Relaxed crystal structures

PbCdBr4 (R-3m), relaxed in HSE06+D3:
{"group": "R-3m", "cell": {"a": 4.137, "c": 74.78}, "sites": [["Pb", "3a", 0, 0, 0], ["Pb", "3b", 0, 0, 0.5], ["Cd", "6c", 0, 0, 0.0832], ["Br", "6c", 0, 0, 0.1908], ["Br", "6c", 0, 0, 0.2698], ["Br", "6c", 0, 0, 0.3575], ["Br", "6c", 0, 0, 0.4362]]}

CdBr2 (R-3m), relaxed in HSE06+D3:
{"group": "R-3m", "cell": {"a": 3.969, "c": 18.737}, "sites": [["Cd", "3a", 0, 0, 0], ["Br", "6c", 0, 0, 0.2503]]}

CdI2 (R-3m), relaxed in HSE06+D3:
{"group": "R-3m", "cell": {"a": 4.201, "c": 40.244}, "sites": [["Cd", "3a", 0, 0, 0], ["Cd", "3b", 0, 0, 0.5], ["I", "6c", 0, 0, 0.2907], ["I", "6c", 0, 0, 0.1242]]}

NaCdCl3 (R-3m), relaxed in HSE06+D3:
{"group": "R-3m", "cell": {"a": 4.477, "c": 44.974}, "sites": [["Na", "3a", 0, 0, 0], ["Na", "3b", 0, 0, 0.5], ["Cd", "6c", 0, 0, 0.2503], ["Cl", "6c", 0, 0, 0.3053], ["Cl", "6c", 0, 0, 0.1951], ["Cl", "6c", 0, 0, 0.083]]}

Sr2CdBr6 (R-3m), relaxed in HSE06+D3:
{"group": "R-3m", "cell": {"a": 4.32, "c": 54.263}, "sites": [["Cd", "3a", 0, 0, 0], ["Sr", "6c", 0, 0, 0.2242], ["Br", "6c", 0, 0, 0.308], ["Br", "6c", 0, 0, 0.412], ["Br", "6c", 0, 0, 0.1397]]}

Sr2CdBr6 (R-3m), relaxed in r2SCAN:
{"group": "R-3m", "cell": {"a": 4.369, "c": 58.115}, "sites": [["Cd", "3a", 0, 0, 0], ["Sr", "6c", 0, 0, 0.224], ["Br", "6c", 0, 0, 0.3094], ["Br", "6c", 0, 0, 0.4139], ["Br", "6c", 0, 0, 0.1381]]}

CdBr2 (R-3m), relaxed in HSE06+D3:
{"group": "R-3m", "cell": {"a": 4.074, "c": 40.937}, "sites": [["Cd", "6c", 0, 0, 0.2609], ["Br", "6c", 0, 0, 0.3708], ["Br", "6c", 0, 0, 0.2024]]}

Na3Cd2Cl7 (R-3m), relaxed in HSE06+D3:
{"group": "R-3m", "cell": {"a": 4.431, "c": 53.64}, "sites": [["Na", "3a", 0, 0, 0], ["Na", "6c", 0, 0, 0.1396], ["Cd", "6c", 0, 0, 0.2631], ["Cl", "6c", 0, 0, 0.3094], ["Cl", "6c", 0, 0, 0.2168], ["Cl", "6c", 0, 0, 0.0702], ["Cl", "3b", 0, 0, 0.5]]}

LiCdCl3 (R-3m), relaxed in HSE06+D3:
{"group": "R-3m", "cell": {"a": 4.379, "c": 43.985}, "sites": [["Li", "3a", 0, 0, 0], ["Li", "3b", 0, 0, 0.5], ["Cd", "6c", 0, 0, 0.2502], ["Cl", "6c", 0, 0, 0.3069], ["Cl", "6c", 0, 0, 0.1934], ["Cl", "6c", 0, 0, 0.0833]]}

SrCd2I6 (R-3m), relaxed in HSE06+D3:
{"group": "R-3m", "cell": {"a": 4.325, "c": 61.12}, "sites": [["Sr", "3a", 0, 0, 0], ["Cd", "6c", 0, 0, 0.2204], ["I", "6c", 0, 0, 0.3008], ["I", "6c", 0, 0, 0.4192], ["I", "6c", 0, 0, 0.14]]}
